Relaxed structures from a DFT study of Si2Cl6 adsorbed on bare anatase TiO2(101)

They can include metastable forms and reference structures, such as a clean host or a free molecule. Learned potentials proposed many of the starting structures, and made any amorphous part.

A slab (Cl6O96Si2Ti48), relaxed in r2SCAN+rVV10 with the first 36 atoms held:
152
Lattice="11.3252 0 0 0 10.2475 0 0 0 34" pbc="T T F"
O 3.773 1.525 5
O 7.548 1.525 5
O 11.323 1.525 5
O 1.885 6.649 5
O 5.661 6.649 5
O 9.436 6.649 5
O 1.886 3.627 5.66
O 5.661 3.627 5.66
O 9.436 3.627 5.66
O 3.773 8.751 5.66
O 7.548 8.751 5.66
O 11.323 8.751 5.66
Ti 3.774 3.12 5.878
Ti 7.549 3.12 5.878
Ti 11.324 3.12 5.878
Ti 1.886 8.243 5.878
Ti 5.661 8.243 5.878
Ti 9.436 8.243 5.878
Ti 3.773 0.345 6.408
Ti 7.548 0.345 6.408
Ti 11.323 0.345 6.408
O 3.773 5.083 6.402
O 7.548 5.083 6.402
O 11.323 5.083 6.402
Ti 1.885 5.469 6.408
Ti 5.66 5.469 6.408
Ti 9.435 5.469 6.408
O 1.886 10.207 6.402
O 5.661 10.207 6.402
O 9.436 10.207 6.402
O 3.773 2.171 7.378
O 7.549 2.171 7.378
O 11.324 2.171 7.378
O 1.886 7.295 7.378
O 5.661 7.295 7.378
O 9.436 7.295 7.378
O 5.66 5.04 8.45
O 9.436 5.041 8.45
O 1.886 5.04 8.452
O 3.773 10.162 8.453
O 7.548 10.162 8.451
O 11.323 10.162 8.454
Ti 3.774 1.667 9.321
Ti 7.548 1.668 9.321
Ti 11.323 1.665 9.322
Ti 1.884 6.791 9.32
Ti 5.66 6.794 9.321
Ti 9.435 6.793 9.32
O 1.886 2.067 9.372
O 5.661 2.068 9.37
O 9.436 2.067 9.371
O 3.772 7.193 9.371
O 7.548 7.193 9.37
O 11.323 7.193 9.371
O 3.773 3.564 9.941
O 7.548 3.564 9.941
O 11.324 3.564 9.939
O 1.885 8.687 9.946
O 5.66 8.688 9.946
O 9.436 8.688 9.946
Ti 1.886 3.946 9.993
Ti 9.437 3.949 9.988
Ti 5.661 3.95 9.988
Ti 3.772 9.073 9.993
Ti 7.548 9.074 9.992
Ti 11.324 9.073 9.997
O 0 0.606 10.847
O 3.773 0.607 10.846
O 7.547 0.607 10.844
O 1.883 5.731 10.846
O 5.659 5.732 10.842
O 9.436 5.733 10.843
O 1.885 3.522 11.961
O 5.659 3.529 11.956
O 9.442 3.527 11.954
O -0.001 8.646 11.969
O 3.77 8.648 11.963
O 7.548 8.65 11.962
Ti 3.774 0.184 12.813
Ti 7.548 0.184 12.814
Ti 11.324 0.181 12.817
Ti 1.882 5.31 12.805
Ti 5.659 5.313 12.81
Ti 9.433 5.313 12.807
O 1.886 0.57 12.863
O 5.66 0.57 12.862
O 9.437 0.57 12.86
O 3.77 5.699 12.857
O 7.546 5.7 12.857
O 11.322 5.697 12.865
O -0.001 2.064 13.441
O 3.774 2.064 13.439
O 7.548 2.069 13.421
O 5.659 7.191 13.437
O 9.434 7.189 13.443
Ti 1.886 2.459 13.491
Ti 5.661 2.469 13.479
Ti 9.436 2.466 13.476
O 1.884 7.186 13.453
Ti 3.771 7.588 13.49
Ti 7.547 7.592 13.489
Ti 11.322 7.589 13.502
O 1.887 4.219 14.346
O 5.654 4.225 14.346
O 9.425 4.222 14.341
O 0.001 9.347 14.357
O 3.77 9.344 14.353
O 7.549 9.347 14.354
O 1.892 1.972 15.446
O 5.682 1.98 15.423
O 9.424 1.973 15.42
O 3.79 7.098 15.439
O 7.541 7.097 15.437
O 11.309 7.102 15.452
Ti 1.87 3.821 16.359
Ti 5.651 3.807 16.389
Ti 9.428 3.814 16.375
O 3.768 4.193 16.385
O 7.541 4.202 16.375
O 11.314 4.212 16.351
Ti 3.774 8.934 16.385
Ti 7.552 8.924 16.402
Ti 11.323 8.93 16.402
O 1.885 9.332 16.403
O 5.664 9.315 16.394
O 9.435 9.318 16.393
Ti 5.67 1.029 16.919
Ti 9.434 1.034 16.925
Ti 7.542 6.148 16.937
Ti 3.772 6.155 16.947
Ti 1.883 1.034 16.966
Ti 11.319 6.153 16.963
O 3.787 0.543 17.11
O 11.313 0.536 17.141
O 1.886 5.658 17.113
O 7.551 0.521 17.163
O 5.656 5.64 17.175
O 9.426 5.645 17.163
O 5.657 2.629 17.8
O 9.43 2.644 17.787
O 1.821 2.668 17.81
O 0.001 7.766 17.82
O 3.761 7.764 17.808
O 7.549 7.751 17.812
Cl 2.17 0.182 19.695
Cl 0.083 4.794 19.678
Cl 3.469 4.321 19.86
Cl 10.489 1.286 20.566
Si 1.641 3.847 20.622
Si 1.155 1.539 20.863
Cl 1.6 4.565 22.532
Cl 1.629 1.021 22.771

A slab (Cl6O96Si2Ti48), relaxed in r2SCAN+rVV10 with the first 36 atoms held:
152
Lattice="11.3252 0 0 0 10.2475 0 0 0 34" pbc="T T F"
O 3.773 1.525 5
O 7.548 1.525 5
O 11.323 1.525 5
O 1.885 6.649 5
O 5.661 6.649 5
O 9.436 6.649 5
O 1.886 3.627 5.66
O 5.661 3.627 5.66
O 9.436 3.627 5.66
O 3.773 8.751 5.66
O 7.548 8.751 5.66
O 11.323 8.751 5.66
Ti 3.774 3.12 5.878
Ti 7.549 3.12 5.878
Ti 11.324 3.12 5.878
Ti 1.886 8.243 5.878
Ti 5.661 8.243 5.878
Ti 9.436 8.243 5.878
Ti 3.773 0.345 6.408
Ti 7.548 0.345 6.408
Ti 11.323 0.345 6.408
O 3.773 5.083 6.402
O 7.548 5.083 6.402
O 11.323 5.083 6.402
Ti 1.885 5.469 6.408
Ti 5.66 5.469 6.408
Ti 9.435 5.469 6.408
O 1.886 10.207 6.402
O 5.661 10.207 6.402
O 9.436 10.207 6.402
O 3.773 2.171 7.378
O 7.549 2.171 7.378
O 11.324 2.171 7.378
O 1.886 7.295 7.378
O 5.661 7.295 7.378
O 9.436 7.295 7.378
O 5.66 5.041 8.45
O 9.436 5.041 8.45
O 1.885 5.041 8.451
O 3.773 10.162 8.453
O 7.548 10.163 8.451
O 11.324 10.162 8.453
Ti 3.773 1.666 9.322
Ti 7.548 1.668 9.321
Ti 11.323 1.666 9.322
Ti 1.886 6.793 9.321
Ti 5.66 6.793 9.321
Ti 9.436 6.793 9.321
O 1.886 2.067 9.371
O 5.66 2.067 9.37
O 9.436 2.067 9.371
O 3.773 7.193 9.371
O 7.548 7.193 9.37
O 11.324 7.193 9.371
O 3.773 3.564 9.94
O 7.548 3.564 9.94
O 11.324 3.564 9.94
O 1.886 8.687 9.947
O 5.66 8.688 9.946
O 9.436 8.688 9.946
Ti 1.886 3.948 9.989
Ti 5.66 3.949 9.988
Ti 9.436 3.949 9.988
Ti 3.773 9.074 9.996
Ti 7.548 9.074 9.992
Ti 11.324 9.074 9.996
O -0.001 0.606 10.847
O 3.772 0.606 10.847
O 7.548 0.608 10.844
O 1.886 5.731 10.845
O 5.66 5.732 10.843
O 9.437 5.732 10.843
O 1.885 3.525 11.957
O 5.659 3.526 11.954
O 9.438 3.526 11.954
O 0 8.647 11.967
O 3.772 8.647 11.967
O 7.548 8.65 11.961
Ti 3.773 0.18 12.817
Ti 7.548 0.184 12.814
Ti 11.323 0.18 12.817
Ti 1.886 5.311 12.809
Ti 5.66 5.311 12.809
Ti 9.436 5.311 12.809
O 1.885 0.568 12.863
O 5.66 0.569 12.86
O 9.436 0.569 12.86
O 3.772 5.696 12.863
O 7.548 5.698 12.857
O 11.324 5.696 12.863
O 3.772 2.064 13.434
O 7.548 2.066 13.427
O 11.324 2.064 13.434
O 1.885 7.186 13.449
O 5.66 7.189 13.44
O 9.436 7.189 13.44
Ti 1.886 2.463 13.479
Ti 5.66 2.465 13.476
Ti 9.436 2.465 13.476
Ti 3.773 7.589 13.498
Ti 7.548 7.591 13.486
Ti 11.323 7.589 13.498
O 1.886 4.215 14.346
O 5.663 4.219 14.343
O 9.434 4.219 14.343
O 0 9.344 14.358
O 3.771 9.344 14.359
O 7.548 9.347 14.353
O 1.886 1.968 15.435
O 5.662 1.968 15.422
O 9.434 1.968 15.422
O 3.78 7.095 15.446
O 7.548 7.098 15.43
O 11.316 7.095 15.446
Ti 1.885 3.815 16.374
Ti 5.662 3.803 16.381
Ti 9.434 3.803 16.381
O 3.775 4.192 16.371
O 7.548 4.192 16.371
O 11.321 4.192 16.371
Ti 3.773 8.921 16.404
Ti 7.548 8.923 16.398
Ti 11.324 8.921 16.404
O 1.885 9.319 16.406
O 5.66 9.313 16.397
O 9.436 9.312 16.397
Ti 1.885 1.031 16.938
Ti 5.661 1.026 16.924
Ti 9.434 1.026 16.924
Ti 7.548 6.146 16.927
Ti 3.775 6.141 16.951
Ti 11.321 6.141 16.951
O 11.322 0.525 17.149
O 1.885 5.648 17.12
O 5.666 5.641 17.146
O 9.43 5.641 17.146
O 3.774 0.525 17.15
O 7.548 0.52 17.152
O 1.886 2.647 17.811
O 5.668 2.63 17.793
O 9.428 2.63 17.793
O 3.773 7.749 17.817
O 7.548 7.746 17.805
O 11.323 7.749 17.817
Cl 3.85 4.895 19.795
Cl 11.237 4.888 19.793
Cl 0.001 1.546 20.32
Cl 3.774 1.554 20.326
Si 0.705 3.356 20.904
Si 3.062 3.361 20.906
Cl 0.077 3.686 22.811
Cl 3.683 3.698 22.814

A slab (Cl6O96Si2Ti48), relaxed in r2SCAN+rVV10 with the first 36 atoms held:
152
Lattice="11.3252 0 0 0 10.2475 0 0 0 34" pbc="T T F"
O 3.773 1.525 5
O 7.548 1.525 5
O 11.323 1.525 5
O 1.885 6.649 5
O 5.661 6.649 5
O 9.436 6.649 5
O 1.886 3.627 5.66
O 5.661 3.627 5.66
O 9.436 3.627 5.66
O 3.773 8.751 5.66
O 7.548 8.751 5.66
O 11.323 8.751 5.66
Ti 3.774 3.12 5.878
Ti 7.549 3.12 5.878
Ti 11.324 3.12 5.878
Ti 1.886 8.243 5.878
Ti 5.661 8.243 5.878
Ti 9.436 8.243 5.878
Ti 3.773 0.345 6.408
Ti 7.548 0.345 6.408
Ti 11.323 0.345 6.408
O 3.773 5.083 6.402
O 7.548 5.083 6.402
O 11.323 5.083 6.402
Ti 1.885 5.469 6.408
Ti 5.66 5.469 6.408
Ti 9.435 5.469 6.408
O 1.886 10.207 6.402
O 5.661 10.207 6.402
O 9.436 10.207 6.402
O 3.773 2.171 7.378
O 7.549 2.171 7.378
O 11.324 2.171 7.378
O 1.886 7.295 7.378
O 5.661 7.295 7.378
O 9.436 7.295 7.378
O 1.885 5.041 8.45
O 5.661 5.041 8.45
O 9.436 5.041 8.451
O 3.773 10.163 8.451
O 7.549 10.162 8.454
O 11.323 10.162 8.454
Ti 3.773 1.668 9.321
Ti 7.549 1.666 9.322
Ti 11.323 1.665 9.321
Ti 1.885 6.794 9.32
Ti 5.661 6.794 9.32
Ti 9.436 6.793 9.321
O 1.885 2.067 9.371
O 5.661 2.068 9.371
O 9.436 2.067 9.372
O 3.773 7.194 9.37
O 7.548 7.194 9.371
O 11.323 7.193 9.371
O 3.773 3.565 9.939
O 7.549 3.564 9.94
O 11.323 3.564 9.939
O 1.885 8.688 9.946
O 5.661 8.688 9.947
O 9.436 8.687 9.948
Ti 1.885 3.949 9.988
Ti 5.662 3.949 9.988
Ti 9.436 3.949 9.99
Ti 3.773 9.075 9.992
Ti 7.549 9.074 9.997
Ti 11.323 9.073 9.999
O 3.773 0.608 10.844
O 7.549 0.606 10.847
O 11.322 0.606 10.847
O 1.884 5.733 10.843
O 5.662 5.733 10.843
O 9.435 5.732 10.845
O 1.884 3.528 11.954
O 5.662 3.528 11.954
O 9.436 3.528 11.958
O 7.55 8.647 11.97
O 11.322 8.646 11.97
O 3.772 8.65 11.961
Ti 3.773 0.186 12.814
Ti 7.549 0.181 12.817
Ti 11.322 0.18 12.816
Ti 1.884 5.314 12.807
Ti 5.662 5.314 12.807
Ti 9.435 5.313 12.811
O 1.884 0.57 12.86
O 5.662 0.57 12.859
O 9.436 0.569 12.864
O 3.773 5.701 12.856
O 7.548 5.698 12.863
O 11.323 5.699 12.863
O 3.773 2.067 13.429
O 7.549 2.067 13.431
O 11.322 2.066 13.432
O 1.884 7.189 13.447
O 5.661 7.19 13.442
O 9.435 7.188 13.45
Ti 1.883 2.465 13.475
Ti 5.662 2.466 13.475
Ti 9.436 2.467 13.481
Ti 3.773 7.592 13.485
Ti 7.548 7.591 13.502
Ti 11.322 7.588 13.506
O 1.885 4.22 14.342
O 5.659 4.22 14.342
O 9.435 4.221 14.347
O 7.548 9.346 14.36
O 11.322 9.346 14.36
O 3.774 9.35 14.352
O 1.884 1.972 15.423
O 5.664 1.969 15.421
O 9.434 1.974 15.43
O 3.779 7.105 15.427
O 7.549 7.096 15.453
O 11.314 7.094 15.455
Ti 1.884 3.81 16.371
Ti 5.659 3.804 16.373
Ti 9.434 3.813 16.384
O 3.773 4.193 16.37
O 7.546 4.2 16.374
O 11.321 4.204 16.376
Ti -0.001 8.927 16.4
Ti 3.772 8.93 16.397
Ti 7.548 8.925 16.407
O 1.885 9.323 16.392
O 5.66 9.318 16.396
O 9.435 9.32 16.406
Ti 1.884 1.034 16.929
Ti 5.661 1.029 16.926
Ti 9.435 1.034 16.932
Ti 3.774 6.151 16.921
Ti 7.546 6.148 16.963
Ti 11.324 6.15 16.974
O 1.895 5.648 17.129
O 5.653 5.643 17.145
O 3.772 0.526 17.155
O 7.547 0.527 17.162
O 11.323 0.53 17.159
O 9.431 5.648 17.165
O 1.882 2.641 17.794
O 5.652 2.633 17.791
O 9.434 2.641 17.801
O 3.77 7.749 17.802
O 0.013 7.769 17.819
O 7.542 7.76 17.822
Cl 0.236 4.939 19.676
Cl 7.089 4.775 19.754
Cl 9.671 7.562 20.601
Si 10.275 5.696 21.089
Cl 8.925 2.361 21.161
Si 8.402 4.318 21.253
Cl 11.266 5.696 22.862
Cl 7.479 4.699 23.024

A slab (Cl6O96Si2Ti48), relaxed in r2SCAN+rVV10 with the first 36 atoms held:
152
Lattice="11.3252 0 0 0 10.2475 0 0 0 34" pbc="T T F"
O 3.773 1.525 5
O 7.548 1.525 5
O 11.323 1.525 5
O 1.885 6.649 5
O 5.661 6.649 5
O 9.436 6.649 5
O 1.886 3.627 5.66
O 5.661 3.627 5.66
O 9.436 3.627 5.66
O 3.773 8.751 5.66
O 7.548 8.751 5.66
O 11.323 8.751 5.66
Ti 3.774 3.12 5.878
Ti 7.549 3.12 5.878
Ti 11.324 3.12 5.878
Ti 1.886 8.243 5.878
Ti 5.661 8.243 5.878
Ti 9.436 8.243 5.878
Ti 3.773 0.345 6.408
Ti 7.548 0.345 6.408
Ti 11.323 0.345 6.408
O 3.773 5.083 6.402
O 7.548 5.083 6.402
O 11.323 5.083 6.402
Ti 1.885 5.469 6.408
Ti 5.66 5.469 6.408
Ti 9.435 5.469 6.408
O 1.886 10.207 6.402
O 5.661 10.207 6.402
O 9.436 10.207 6.402
O 3.773 2.171 7.378
O 7.549 2.171 7.378
O 11.324 2.171 7.378
O 1.886 7.295 7.378
O 5.661 7.295 7.378
O 9.436 7.295 7.378
O 1.887 5.04 8.448
O 5.662 5.04 8.454
O 9.434 5.04 8.454
O 3.773 10.158 8.456
O 7.548 10.161 8.453
O 11.324 10.156 8.452
Ti 3.778 1.657 9.316
Ti 7.546 1.661 9.315
Ti 11.322 1.672 9.298
Ti 1.892 6.789 9.313
Ti 5.661 6.784 9.316
Ti 9.43 6.785 9.314
O 1.885 2.051 9.387
O 5.661 2.056 9.39
O 9.437 2.053 9.392
O 3.773 7.181 9.387
O 7.548 7.181 9.387
O 11.324 7.182 9.381
O 3.773 3.564 9.928
O 7.549 3.564 9.932
O 11.323 3.561 9.921
O 1.886 8.684 9.944
O 5.66 8.687 9.942
O 9.437 8.687 9.937
Ti 1.889 3.935 9.975
Ti 5.661 3.941 9.994
Ti 9.433 3.939 9.992
Ti 11.322 9.047 9.976
Ti 3.776 9.063 9.998
Ti 7.546 9.064 9.993
O -0.001 0.592 10.85
O 3.777 0.594 10.859
O 7.544 0.599 10.855
O 1.882 5.725 10.853
O 5.659 5.729 10.857
O 9.442 5.731 10.859
O 1.879 3.51 11.94
O 5.662 3.52 11.961
O 9.442 3.52 11.96
O 3.768 8.625 11.982
O 7.557 8.631 11.967
O 11.318 8.614 11.987
Ti 11.322 0.21 12.727
Ti 3.78 0.167 12.794
Ti 7.543 0.176 12.79
Ti 1.899 5.303 12.774
Ti 5.657 5.305 12.793
Ti 9.426 5.307 12.789
O 1.885 0.535 12.885
O 5.66 0.536 12.905
O 9.438 0.543 12.891
O 0.001 5.686 12.906
O 3.768 5.674 12.893
O 7.551 5.677 12.894
O 0.001 2.049 13.428
O 3.774 2.056 13.405
O 7.546 2.061 13.418
Ti 1.895 2.438 13.437
Ti 5.66 2.45 13.476
Ti 9.43 2.443 13.469
O 1.881 7.17 13.474
O 5.654 7.18 13.457
O 9.446 7.174 13.495
Ti 0.004 7.544 13.482
Ti 3.773 7.576 13.512
Ti 7.544 7.578 13.491
O 1.889 4.174 14.344
O 5.644 4.2 14.369
O 9.457 4.201 14.366
O 0.017 9.347 14.382
O 3.758 9.314 14.395
O 7.548 9.326 14.371
O 1.938 1.92 15.434
O 5.638 1.957 15.435
O 9.41 1.961 15.425
O 7.531 7.077 15.44
O 3.725 7.049 15.489
O 0.051 7.113 15.624
Ti 11.308 9.066 16.197
Ti 1.936 3.65 16.265
Ti 5.649 3.771 16.342
Ti 9.38 3.775 16.312
Ti 7.54 8.93 16.344
O 7.546 4.136 16.425
O 3.7 4.232 16.439
O 0.103 4.286 16.423
Ti 3.783 8.92 16.373
O 5.664 9.289 16.436
O 9.432 9.302 16.414
O 1.869 9.244 16.519
Ti 5.659 1.018 16.949
Ti 9.41 1.034 16.946
Ti 1.907 0.974 16.975
Ti 11.218 6.036 17.014
Ti 3.887 6.178 17.019
Ti 7.532 6.171 16.951
O 7.544 0.528 17.138
O 11.315 0.546 17.076
O 5.679 5.625 17.137
O 9.427 5.63 17.116
O 3.776 0.502 17.151
O 1.86 2.58 17.789
O 5.63 2.627 17.794
O 9.48 2.647 17.778
O 1.915 5.702 17.755
O 7.559 7.733 17.81
O 3.872 7.759 17.852
Cl 11.068 7.856 18.498
Si 1.933 5.389 19.369
O 0.495 4.679 19.623
Cl 3.559 4.245 19.761
Cl 11.133 1.893 20.503
Cl 9.004 4.46 20.498
Cl 2.138 6.998 20.57
Si 10.926 3.889 20.726
Cl 0.246 4.395 22.576
